Relaxed structures: Ba3Hf on amorphous Al2O3

The learned potential PET-MAD made the oxide and the electrode by melting and quenching. DFT then relaxed the atoms toward forces of 0.1 eV/Å.

A periodic stack of oxide and electrode (Al58Ba17Hf6O87), relaxed in r2SCAN:
168
Lattice="10.5 0 0 0 10.5 0 0 0 27.3027" pbc="T T T"
Al 2.202 5.819 0.109
O 8.631 1.954 0.22
Al 1.248 2.596 0.297
O 0.529 6.321 0.269
O 8.546 7.904 0.414
O 8.777 5.385 0.454
O 6.122 6.213 0.546
Al 8.107 9.687 0.489
O 3.009 1.957 0.552
Al 4.439 0.852 0.664
O 0.66 0.903 1.112
O 10.419 3.535 1.082
Al 4.843 5.26 1.349
Al 7.185 7.306 1.395
O 2.213 8.767 1.392
O 6.619 8.937 1.515
Al 10.213 5.241 1.631
O 3.221 5.837 1.667
O 8.298 0.135 2.026
Al 8.793 1.859 1.996
O 5.442 0.927 2.133
O 7.506 2.937 2.603
Al 0.635 0.527 2.814
O 5.501 4.482 2.75
Al 6.657 10.129 2.832
O 0.887 5.84 2.9
O 7.138 6.589 2.999
Al 1.993 8.926 3.037
O 9.125 5.055 3.101
Al 7.373 4.701 3.162
O 10.045 1.809 3.344
Al 6.029 2.164 3.331
Al 2.578 5.936 3.341
O 0.233 9.348 3.371
O 2.297 0.186 3.455
O 2.602 7.618 4.039
O 5.975 8.996 4.121
O 6.919 0.847 4.222
Al 10.268 5.706 4.279
O 2.994 4.606 4.399
Al 6.363 7.286 4.41
O 4.915 2.72 4.543
Al 4.909 4.52 4.637
O 4.958 6.338 4.779
Al 10.277 2.595 4.93
O 6.975 4.441 4.854
Al 10.426 8.929 5.076
Al 2.417 0.523 5.224
O 0.266 4.283 5.207
O 10.298 7.176 5.251
O 1.37 1.94 5.364
Al 5.284 9.68 5.645
O 4.12 0.489 5.663
Al 7.666 0.902 5.84
Al 2.725 8.017 5.814
O 1.591 9.426 5.769
O 9.063 9.806 5.796
O 8.811 2.331 5.851
Al 2.133 3.704 5.851
O 7.279 7.317 5.926
Al 4.661 2.313 6.322
Al 7.511 3.611 6.291
O 4.378 8.351 6.289
O 4.838 4.527 6.484
Al 4.549 6.365 6.613
O 6.52 2.164 6.693
Al 7.981 8.754 6.741
O 6.714 10.027 6.684
O 2.731 6.563 6.779
O 8.059 4.803 7.469
Al 7.285 6.387 7.554
Ba 0.416 5.994 7.692
O 5.609 6.534 8.062
O 8.343 7.74 8.147
Ba 3.669 4.097 8.848
Ba 5.871 0.78 9.285
Ba 8.969 3.394 9.872
Ba 9.347 8.492 10.518
Ba 5.211 7.406 10.569
Ba 2.118 0.868 11.658
Hf 7.908 1.111 12.368
Hf 5.389 2.647 12.439
Ba 2.397 5.124 13.005
Ba 7.771 5.009 13.363
Hf 5.365 10.474 13.491
Ba 8.167 8.858 14.795
Ba 0.062 1.995 14.902
Hf 6.872 1.968 14.922
Hf 3.983 2.055 14.955
Ba 2.415 9.01 15.242
Hf 5.498 0.001 16.448
Ba 5.096 5.811 16.851
Ba 0.236 5.734 17.3
Ba 3.412 2.383 18.604
Ba 7.718 2.494 18.622
Ba 9.293 9.483 18.776
O 4.409 5.15 19.396
O 1.634 6.21 19.468
O 9.41 7.092 19.833
O 5.551 2.96 20.047
Al 3.126 5.862 20.324
O 7.726 4.52 20.426
Al 5.926 4.801 20.382
O 6.306 6.607 20.48
Al 0.345 6.444 20.627
Al 6.644 10.339 20.796
Al 7.981 7.122 20.888
O 7.423 8.772 21.141
O 10.45 4.777 21.309
O 3.758 7.127 21.446
Al 5.436 7.82 21.505
O 5.043 9.588 21.642
Al 5.528 2.531 21.714
Al 8.765 4.59 21.813
O 2.524 5.002 21.821
O 0.892 7.371 22.021
O 6.807 1.315 22.092
O 5.635 4.262 22.222
O 8.721 6.382 22.41
O 4.147 1.727 22.542
Al 1.07 4.468 22.644
Al 2.506 6.653 22.805
O 8.792 3.281 22.928
Al 4.125 10.383 22.876
O 6.07 7.124 23.027
O 2.393 0.21 23.426
Al 7.914 1.876 23.369
O 1.117 2.864 23.416
Al 5.462 5.488 23.438
Al 2.621 1.991 23.533
Al 10.157 7.017 23.498
O 0.97 5.793 23.836
O 2.865 8.142 23.932
O 3.846 5.827 24.018
O 10.436 8.85 24.026
O 9.262 0.991 24.18
Al 1.626 9.343 24.28
Al 7.128 7.325 24.506
O 4.952 10.488 24.458
O 7.471 9.104 24.623
O 6.798 2.049 24.737
Al 10.316 2.467 24.667
Al 9.08 9.786 24.786
Al 5.097 1.691 24.865
O 3.578 2.604 24.902
O 6.533 5.553 24.865
O 8.968 6.924 25.047
Al 3.94 7.224 25.045
O 9.677 3.777 25.531
O 5.516 7.851 25.504
Al 5.86 9.559 25.721
O 0.816 1.72 26.006
O 1.729 9.602 26.057
Al 6.269 5.046 26.493
O 9.494 9.93 26.525
Al 7.075 1.894 26.593
Al 3.621 3.153 26.631
O 3.045 7.144 26.551
O 6.943 0.07 26.718
O 5.194 1.901 26.684
Al 0.53 0.17 26.823
O 7.168 3.656 26.831
Al 9.462 6.709 26.751
O 2.118 4.102 26.943
O 4.642 4.517 27.028
Al 8.961 3.709 27.075
O 4.363 9.818 27.064
Al 2.909 8.829 27.173

A periodic stack of oxide and electrode (Al58Ba17Hf6O87), relaxed in r2SCAN:
168
Lattice="10.5 0 0 0 10.5 0 0 0 26.6452" pbc="T T T"
O 9.784 1.007 0.099
O 7.024 2.714 0.37
O 2.083 9.979 0.504
O 6.71 7.754 0.587
O 2.288 1.933 0.728
Al 8.155 1.419 0.884
Al 1.999 8.038 0.898
Al 0.244 10.131 0.958
O 3.884 8.045 1.09
O 10.488 3.323 1.331
O 4.958 3.768 1.27
Al 6.713 4.441 1.251
Al 1.192 4.862 1.515
O 0.436 8.555 1.806
O 1.881 6.574 1.941
Al 2.431 0.796 2.128
O 10.148 5.556 2.243
O 6.261 5.883 2.342
Al 7.033 7.46 2.375
O 0.698 0.618 2.533
O 8.46 1.098 2.532
Al 9.419 3.987 2.503
Al 3.912 3.544 2.709
O 7.701 4.036 2.656
O 2.417 4.39 2.688
Al 10.444 7.204 2.831
Al 4.208 8.409 2.812
O 5.968 8.704 3.127
O 3.423 9.971 3.143
O 3.443 1.907 3.222
O 8.636 7.538 3.244
Al 9.868 1.303 3.505
Al 2.378 5.949 3.672
Al 6.531 4.875 3.926
O 3.843 7.017 3.884
O 9.843 3.081 3.962
O 4.833 4.222 4.087
O 0.977 6.94 4.284
Al 3.967 0.697 4.403
O 5.775 0.718 4.676
Al 6.258 9.508 4.723
O 6.622 6.502 4.849
O 9.756 0.608 5.141
O 7.242 3.631 5.12
O 2.313 4.813 5.129
Al 8.363 7.2 5.058
Al 8.987 3.92 5.294
Al 4.937 6.947 5.343
O 9.058 5.611 5.378
O 7.745 9.02 5.484
Al 6.411 2.167 5.674
O 4.955 8.719 5.677
Al 3.912 4.189 5.801
O 3.274 0.486 6.007
O 9.843 7.968 6.048
Al 0.944 7.18 6.06
Al 9.348 9.624 6.068
O 4.852 2.694 6.262
Al 1.251 4.218 6.464
O 4.473 5.728 6.479
O 10.104 3.218 6.573
O 2.262 8.171 6.615
Al 9.382 1.543 6.714
O 7.634 1.563 6.745
Al 3.552 9.35 6.885
O 2.63 3.329 7.067
O 0.866 5.774 7.187
Al 3.646 1.826 7.406
O 9.685 0.024 7.577
Ba 6.649 10.139 8.512
Ba 9.101 5.712 8.596
Ba 3.33 6.397 8.732
Ba 1.072 0.022 9.412
Ba 5.363 2.461 11.237
Hf 8.107 8.164 11.415
Hf 6.216 5.96 11.85
Hf 5.378 8.759 11.836
Ba 1.033 7.729 12.245
Ba 9.08 4.684 13.457
Hf 4.147 6.862 13.613
Ba 8.473 0.334 13.779
Ba 2.593 3.891 13.992
Hf 6.959 7.606 14.04
Ba 3.731 10.326 14.607
Hf 5.906 4.924 14.724
Ba 0.632 8.046 16.26
Ba 6.051 1.963 17.367
Ba 1.033 1.63 17.68
Ba 3.567 5.506 17.7
Ba 6.319 8.407 17.681
Ba 8.546 5.119 17.791
Al 2.934 9.288 18.695
O 1.405 10.01 19.332
O 8.097 7.167 19.385
O 4.549 1.781 19.549
O 6.797 10.339 19.662
O 1.836 2.438 20.121
Al 8.507 2.639 20.079
O 9.579 1.079 20.242
O 4.152 9.6 20.206
O 4.111 4.452 20.27
Al 5.284 0.462 20.386
O 9.721 3.935 20.352
Ba 0.317 6.782 20.42
Al 3.531 2.789 20.519
Al 8.335 10.255 20.475
O 5.372 7.05 20.715
Al 0.481 10.498 20.682
Al 7.218 6.959 20.821
Al 0.721 3.394 21.05
O 9.725 9.22 21.091
Al 5.229 5.334 21.209
O 7.002 5.222 21.307
Al 4.138 8.227 21.286
O 1.583 4.828 21.572
O 2.469 7.907 21.715
O 5.423 1.198 22.032
O 7.896 2.622 21.968
O 7.764 10.31 22.155
O 1.25 0.013 22.314
O 7.725 7.741 22.298
O 3.523 2.916 22.397
Al 7.966 4.305 22.477
Al 2.948 4.6 22.635
Al 7.063 1.265 22.736
O 0.484 2.682 22.71
O 5.017 8.732 22.833
O 4.563 5.372 22.88
Al 1.555 8.809 22.893
Al 8.992 9.139 22.881
O 9.427 4.953 23.21
Al 4.607 1.999 23.539
O 10.489 8.159 23.455
Al 0.599 1.144 23.576
Al 6.583 8.188 23.581
Al 0.369 4.122 23.749
O 9.602 0.272 23.911
O 7.121 4.461 24.044
O 1.955 4.941 24.074
Al 4.002 9.468 24.095
O 3.689 0.685 24.328
O 6.302 1.232 24.335
O 2.45 8.869 24.339
Al 5.45 5.142 24.488
O 7.917 8.965 24.496
O 6.312 6.858 24.742
O 4.803 3.401 24.904
O 1.389 1.617 25.089
Al 8.651 4.767 25.061
Al 0.047 7.705 25.204
O 10.046 3.637 25.277
O 9.238 6.524 25.389
O 5.142 9.119 25.421
Al 8.922 10.253 25.478
Al 2.474 5.639 25.629
Al 5.945 0.187 25.745
O 4.216 6.068 25.696
Al 2.804 0.877 26.01
Al 7.643 6.961 25.973
O 1.517 7.111 26.023
O 10.069 9.1 26.154
Al 5.019 7.582 26.417
O 7.481 0.087 26.538
Al 0.74 2.716 26.484
Al 5.273 2.726 26.519
O 7.503 5.224 26.499
O 4.669 1.074 26.619
O 1.774 4.389 26.583

A periodic stack of oxide and electrode (Al58Ba17Hf6O87), relaxed in r2SCAN:
168
Lattice="10.5 0 0 0 10.5 0 0 0 27.6034" pbc="T T T"
O 8.731 8.284 0.254
O 6.438 0.032 0.432
O 0.955 0.967 0.481
O 8.52 1.82 0.509
O 6.107 7.373 0.607
Al 7.029 8.838 0.739
Al 6.842 5.829 0.847
Al 9.803 7.065 0.975
Al 3.755 5.909 1.34
Al 2.543 1.204 1.407
Al 10.097 1.929 1.357
O 5.336 4.919 1.451
Al 2.326 8.553 1.576
Al 7.517 0.861 1.785
O 8.347 6.276 1.843
O 0.823 7.557 1.871
O 3.572 2.556 2.058
O 6.446 2.166 2.288
O 2.52 5.071 2.31
O 3.574 7.471 2.335
O 2.799 10.1 2.281
Al 5.17 3.302 2.396
O 9.297 0.711 2.528
O 7.293 9.518 2.451
O 1.488 1.573 2.953
Al 1.441 6.24 3.051
O 10.383 5.569 3.412
Al 2.747 3.142 3.536
Al 8.69 5.974 3.512
Al 0.007 0.936 3.735
Al 10.204 3.728 3.651
O 4.464 3.934 3.932
Al 2.574 0.145 3.974
Al 7.142 8.85 4.043
O 8.377 4.392 4.236
Al 3.855 7.675 4.165
O 2.017 7.201 4.427
O 8.333 7.445 4.436
O 5.725 7.845 4.37
O 1.484 3.938 4.546
O 3.219 1.643 4.646
O 0.912 10.229 4.67
O 10.025 2.234 4.766
O 3.576 9.384 4.797
O 7.137 10.136 5.386
Al 4.658 4.648 5.504
O 4.136 6.378 5.514
Al 7.849 4.326 5.935
O 5.734 2.329 6.005
O 6.274 5.216 6.034
Al 5.754 7.032 6.01
Al 4.048 1.987 6.119
Al 1.497 7.229 6.125
Al 8.818 7.155 6.176
O 10.334 8.008 6.201
Al 7.084 1.323 6.293
Al 1.751 4.159 6.306
Al 0.516 9.651 6.305
Al 9.996 2.127 6.516
O 3.487 3.677 6.478
O 8.261 2.661 6.602
Al 3.634 9.524 6.584
O 8.925 5.501 6.685
O 7.296 7.728 6.851
O 2.038 8.815 6.896
O 10.126 0.444 7.036
O 1.508 5.753 6.967
O 5.043 8.547 7.016
Al 6.641 9.36 6.985
O 3.797 0.639 7.205
O 0.632 3.194 7.228
O 6.96 0.364 7.817
Ba 10.221 5.059 8.951
Ba 5.095 1.513 9.445
Ba 9.13 0.129 9.451
Ba 5.89 7.145 10.122
Ba 2.181 8.834 10.744
Ba 2.779 4.267 12.181
Ba 9.683 1.964 13.131
Ba 8.957 8.362 13.079
Ba 5.755 0.116 13.297
Hf 1.359 6.991 13.533
Hf 4.15 7.751 13.671
Ba 6.42 4.879 13.83
Hf 2.055 9.895 14.001
Ba 3.53 2.495 15.767
Ba 10.257 4.813 15.759
Hf 3.022 6.196 15.805
Hf 0.734 8.288 15.975
Hf 3.599 9.005 16.331
Ba 7.113 7.765 16.979
Ba 7.345 1.212 17.06
Ba 0.858 1.044 18.039
Ba 5.045 4.857 19.214
Ba 1.204 6.933 19.163
O 8.983 1.193 19.268
Al 8.496 9.943 19.778
Al 8.182 2.012 20.615
O 6.811 3.118 20.693
O 2.334 9.064 20.663
O 10.06 9.279 20.673
O 9.684 6.254 20.81
O 6.896 5.825 20.871
O 3.343 6.235 20.953
O 1.249 1.422 21.11
O 5.297 8.482 21.143
O 7.567 0.39 21.175
O 4.926 1.019 21.205
Al 3.185 1.591 21.208
O 9.33 3.293 21.248
Al 8.455 5.031 21.256
Al 3.54 8.001 21.342
Al 1.037 10.057 21.29
O 3.876 3.38 21.508
Al 5.996 10.137 21.637
Al 5.53 2.619 21.747
Al 6.56 7.323 21.705
Al 9.571 7.822 21.666
Al 0.432 2.876 21.95
Al 3.022 4.89 22.132
O 7.963 8.23 22.083
O 1.199 4.53 22.233
O 8.703 5.346 23.037
O 0.281 7.367 22.985
O 0.9 9.894 23.016
O 3.101 1.097 23.064
O 3.177 7.95 23.07
Al 0.02 5.622 23.207
O 5.848 2.303 23.445
O 6.054 6.937 23.403
O 5.585 10.023 23.351
O 0.495 2.291 23.614
O 3.705 5.272 23.67
Al 1.561 8.382 23.903
Al 1.612 0.702 23.983
Al 4.639 1.008 24.007
Al 4.311 6.85 23.954
Al 7.424 6.013 24.163
Al 5.687 3.293 24.939
O 6.584 4.718 24.885
O 0.241 5.02 24.876
Al 5.751 9.206 24.943
O 4.076 2.589 25.12
O 2.203 9.673 25.09
Al 0.441 3.151 25.22
O 1.843 7.116 25.261
O 8.57 6.694 25.39
O 4.545 7.905 25.392
O 4.964 0.163 25.579
O 1.431 1.469 25.648
O 7.239 9.027 25.727
O 10.235 9.423 25.944
O 9.348 3.371 26.015
Al 8.812 8.45 26.046
Al 9.248 5.224 26.214
Al 2.835 2.42 26.299
Al 1.544 5.679 26.327
Al 2.997 8.012 26.273
O 6.341 2.447 26.447
O 1.819 3.863 26.353
Al 1.141 10.254 26.571
Al 5.373 1.015 27.036
Al 7.916 3.023 27.022
O 10.474 5.99 27.304
O 7.813 4.782 27.381
O 2.986 6.392 27.374
O 3.631 1.385 27.507
O 2.269 9.056 27.51

A periodic stack of oxide and electrode (Al58Ba17Hf6O87), relaxed in r2SCAN:
168
Lattice="10.5 0 0 0 10.5 0 0 0 26.6204" pbc="T T T"
O 8.04 2.559 0.014
Al 7.648 6.209 0.222
Al 4.949 4.906 0.268
O 5.244 3.074 0.479
O 3.201 5.017 0.791
O 5.86 6.341 0.755
O 3.804 8.306 0.964
Al 2.187 7.381 1.137
O 4.619 0.476 1.211
Al 0.874 1.912 1.18
Al 6.806 2.833 1.294
O 0.701 6.066 1.295
Al 3.028 9.953 1.283
O 6.748 8.743 1.437
Al 8.56 0.624 1.566
O 8.573 6.733 1.678
O 1.478 3.314 1.92
Al 5.238 7.732 1.863
O 1.534 8.951 1.865
O 2.178 0.936 1.963
O 6.993 1.281 2.132
O 6.933 4.305 2.145
O 9.921 1.591 2.209
O 9.219 9.605 2.176
Al 2.132 4.922 2.329
Al 8.173 8.241 2.422
O 2.762 6.641 2.704
Al 5.467 0.417 2.831
Al 9.961 6.042 2.763
Al 0.236 9.147 3.039
Al 2.743 2.261 3.119
O 4.954 9.115 3.206
O 3.451 3.914 3.254
O 5.37 6.615 3.435
Al 6.777 5.263 3.596
O 0.786 5.188 3.689
O 10.095 7.629 3.657
O 4.303 1.43 3.786
Al 10.435 1.517 3.899
O 8.494 5.638 4.007
Al 3.661 6.989 4.138
O 7.608 8.138 4.063
O 6.531 0.134 4.361
O 1.518 2.085 4.436
O 0.077 10.301 4.391
Al 6.147 8.91 4.526
O 8.973 2.104 4.763
Al 4.209 4.219 4.794
O 5.96 4.437 4.965
Al 8.777 7.131 5.058
O 2.915 8.26 5.179
Al 1.356 5.302 5.33
O 3.201 5.608 5.252
Al 7.578 1.099 5.376
Al 4.639 1.503 5.586
O 3.615 2.952 5.874
O 6.283 2.051 6.102
O 5.635 8.416 6.099
Al 9.678 2.924 6.218
O 0.68 3.894 6.163
Al 10.167 10.363 6.173
Al 1.838 2.419 6.316
Al 4.043 8.992 6.421
O 8.428 10.454 6.391
O 4.014 0.2 6.526
O 1.064 6.445 6.612
Al 1.742 8.017 6.603
O 0.168 1.5 6.683
Al 6.55 3.805 6.752
O 8.358 3.737 6.935
O 0.646 9.263 7.036
O 3.125 8.228 7.719
Ba 9.545 5.698 8.169
Ba 7.256 9.07 8.157
Ba 3.601 5.572 8.346
Ba 2.195 0.157 8.825
Ba 5.541 2.562 10.481
Ba 10.256 2.929 11.52
Ba 4.451 8.313 11.938
Hf 3.178 4.51 12.389
Ba 0.332 8.215 12.365
Hf 2.655 1.521 12.626
Ba 7.174 5.229 13.266
Ba 7.306 0.255 13.757
Hf 4.481 2.917 14.372
Hf 1.465 3.562 14.416
Hf 0.46 0.878 14.474
Ba 3.556 10.136 15.535
Hf 9.267 2.797 15.64
Ba 3.918 6.066 15.69
Ba 10.019 6.223 16.122
Ba 9.251 9.792 17.487
Ba 1.604 2.45 17.74
Ba 6.175 2.96 18.046
O 9.833 5.982 18.694
Al 9.183 4.333 18.821
O 0.129 0.49 19.34
Ba 5.443 9.537 19.453
O 10.418 3.332 19.959
Al 10.339 6.985 20.04
O 1.328 8.097 20.042
O 7.829 4.529 20.104
O 9.175 8.393 20.116
Al 9.633 1.719 20.172
O 2.843 10.44 20.215
Al 3.703 1.571 20.297
Al 1.148 9.862 20.254
O 7.901 1.957 20.476
O 5.335 3.322 20.56
O 1.32 5.74 20.587
O 2.656 3.155 20.942
Al 1.121 4.066 21.017
O 6.641 7.171 20.976
Al 2.43 7.05 21.151
Al 6.959 3.261 21.286
O 3.905 5.816 21.398
Al 7.763 5.772 21.354
O 3.886 8.29 21.368
Al 7.978 8.489 21.395
O 7.192 10.026 21.4
Al 4.088 4.075 21.485
O 9.458 6.269 21.589
O 9.776 1.131 21.814
Al 5.084 7.053 21.877
O 1.261 9.969 22.029
O 4.129 0.919 22.077
Al 3.104 9.878 22.071
Al 8.009 0.864 22.233
O 6.915 4.717 22.502
O 6.755 2.032 22.745
O 0.587 4.348 22.707
O 1.643 7.196 22.773
Al 0.193 6.129 22.862
O 4.594 3.583 23.124
O 8.006 8.03 23.053
Al 0.113 0.28 23.151
Al 5.079 1.859 23.242
O 5.542 6.718 23.571
O 3.269 9.237 23.741
O 8.866 0.429 23.896
O 1.141 1.691 23.869
Al 5.619 4.899 23.98
Al 0.469 3.307 24.114
Al 6.824 7.79 24.23
Al 1.389 8.075 24.39
O 9.302 2.978 24.53
O 10.415 6.772 24.458
O 0.752 9.746 24.563
O 4.837 1.117 24.86
Al 4.272 9.871 24.967
O 5.877 9.138 25.117
O 4.256 4.832 25.232
Al 1.557 0.705 25.316
Al 8.972 1.307 25.438
O 1.119 4.446 25.361
O 6.808 4.826 25.382
Al 8.321 3.951 25.568
O 7.702 7.615 25.764
Al 2.747 4.161 25.92
Al 0.313 6.001 26.05
O 1.73 7.305 26
O 2.693 2.385 26.095
O 2.931 10.361 26.113
O 0.161 1.289 26.312
O 9.139 5.268 26.326
Al 7.135 9.174 26.387
O 8.191 0.053 26.525
Al 4.271 1.673 26.513

A periodic stack of oxide and electrode (Al58Ba17Hf6O87), relaxed in r2SCAN:
168
Lattice="10.5 0 0 0 10.5 0 0 0 25.5743" pbc="T T T"
O 7.886 8.075 0.102
O 10.212 9.876 0.071
Al 10.181 3.002 0.344
O 7.277 5.441 0.638
Al 0.368 6.093 0.763
O 2.081 6.067 1.012
O 1.476 2.887 1.108
O 4.658 1.264 1.213
O 9.304 1.632 1.175
O 4.271 4.283 1.233
Al 7.492 1.431 1.327
O 10.102 4.594 1.339
O 3.078 9.136 1.31
O 6.85 10.271 1.333
O 6.728 3.091 1.379
Al 10.139 0.104 1.655
Al 5.117 9.984 1.696
O 0.32 7.605 1.791
Al 7.524 8.671 1.785
Al 5.093 2.855 1.994
O 5.749 8.261 2.052
O 1.209 0.62 2.192
Al 3.034 5.143 2.162
Al 2.14 7.763 2.153
Al 7.37 5.563 2.402
O 8.129 7.152 2.679
O 9.041 9.498 2.678
Al 1.623 2.372 2.881
O 3.398 6.734 2.935
Al 2.635 10.361 3.006
O 7.547 1.432 3.143
Al 9.891 4.337 3.096
Al 9.739 7.641 3.24
O 8.164 4.244 3.299
Al 5.009 7.302 3.316
O 4.428 10.179 3.34
O 5.892 5.768 3.362
O 2.521 4.023 3.455
O 1.825 8.904 3.641
O 0.11 2.867 3.75
O 5.476 3.084 3.702
O 10.308 5.896 3.732
O 2.436 1.289 4.109
Al 7.358 2.879 4.226
Al 8.303 0.302 4.281
Al 5.443 4.593 4.623
O 10.076 0.13 4.786
O 5.04 8.042 4.915
Al 5.236 9.846 4.912
O 10.222 7.969 5.038
O 7.001 9.915 5.03
Al 0.837 9.377 5.085
Al 10.212 1.868 5.24
O 8.467 1.962 5.317
Al 2.677 4.367 5.301
O 4.14 5.435 5.449
Al 10.453 6.188 5.476
O 6.764 4.017 5.599
Al 2.558 1.328 5.902
O 1.33 5.249 5.967
O 3.325 2.943 6.093
O 4.29 0.193 6.158
Al 4.76 6.929 6.317
O 1.882 10.038 6.333
O 9.059 5.784 6.421
O 0.892 2.033 6.474
O 6.334 6.407 6.892
Al 7.52 4.999 6.961
Ba 8.027 8.353 7.024
O 3.769 7.883 7.346
Al 3.406 9.633 7.491
Ba 5.306 2.365 7.635
Ba 0.286 4.171 8.142
Ba 0.729 0.451 8.988
Ba 2.916 7.179 9.809
Ba 6.817 5.566 10.316
Ba 7.327 1.119 10.592
Hf 3.833 0.148 10.803
Hf 3.502 2.967 11.216
Ba 10.132 3.72 12.275
Ba 10.219 8.444 12.412
Hf 1.687 1.038 12.572
Ba 6.181 8.565 12.685
Hf 6.107 3.211 12.892
Hf 3.076 9.255 13.289
Hf 4.345 1.3 13.595
Ba 3.34 5.342 14.092
Ba 8.277 0.889 14.873
Ba 8.152 5.734 14.94
Ba 0.922 3.319 16.663
Ba 5.082 8.328 16.651
Ba 5.865 2.936 17.577
Ba 0.859 8.746 17.605
Al 3.45 5.207 17.855
Al 8.77 5.028 18.437
O 3.368 3.48 18.489
O 8.667 1.652 18.813
O 7.053 5.003 18.882
O 3.977 8.575 19.091
O 6.825 9.73 19.125
O 0.734 2.879 19.284
O 4.258 5.93 19.319
O 9.474 7.914 19.302
O 1.579 6.859 19.363
O 0.771 0.184 19.606
Al 7.456 0.827 19.724
Al 10.124 1.507 19.801
Al 2.427 2.878 19.815
Al 5.927 5.862 19.864
O 9.793 5.217 19.993
Al 8.089 8.681 20.005
Al 5.358 9.1 19.957
O 6.031 1.738 20.103
Al 3.087 7.351 20.13
Al 0.049 6.826 20.19
O 6.347 7.581 20.262
O 3.057 1.41 20.678
O 8.602 10.406 20.782
Al 0.185 3.972 20.928
Al 1.929 10.485 20.894
O 1.991 4.073 21.114
O 2.272 8.744 21.1
Al 4.773 1.53 21.326
O 10.054 2.375 21.389
O 4.947 10.078 21.354
O 6.365 5.447 21.582
O 3.547 6.5 21.708
O 8.217 8.143 21.706
O 4.612 3.455 21.753
Al 3.337 4.735 22.004
O 0.287 7.025 21.993
Al 6.856 7.1 22.135
Al 6.217 3.901 22.438
Al 8.718 9.739 22.438
O 7.59 2.793 22.545
O 1.181 10.414 22.518
O 10.031 4.516 22.612
Al 1.256 8.516 22.576
O 5.473 7.933 22.96
Al 5.44 9.741 23.047
O 5.394 1.272 23.059
Al 9.424 2.842 23.058
Al 9.674 6.136 23.167
O 7.169 10.009 23.244
O 9.149 0.942 23.404
O 10.012 8.963 23.433
Al 7.304 1.271 23.458
O 7.862 6.414 23.546
Al 3.956 6.947 23.478
O 3.287 5.18 23.725
O 2.596 8.192 23.899
Al 0.31 0.383 24.06
O 5.964 4.113 24.214
O 0.53 2.305 24.382
O 4.63 10.048 24.708
O 3.735 2.713 24.768
O 8.858 3.481 24.793
O 10.231 6.705 24.818
O 2.019 0.4 24.932
Al 4.971 1.392 24.884
O 5.047 6.437 24.94
Al 4.383 4.589 24.975
Al 6.843 6.701 25.033
Al 9.526 8.373 25.044
O 6.804 1.658 25.101
Al 2.988 9.468 25.107
Al 2.143 2.141 25.208
Al 7.243 3.782 25.401
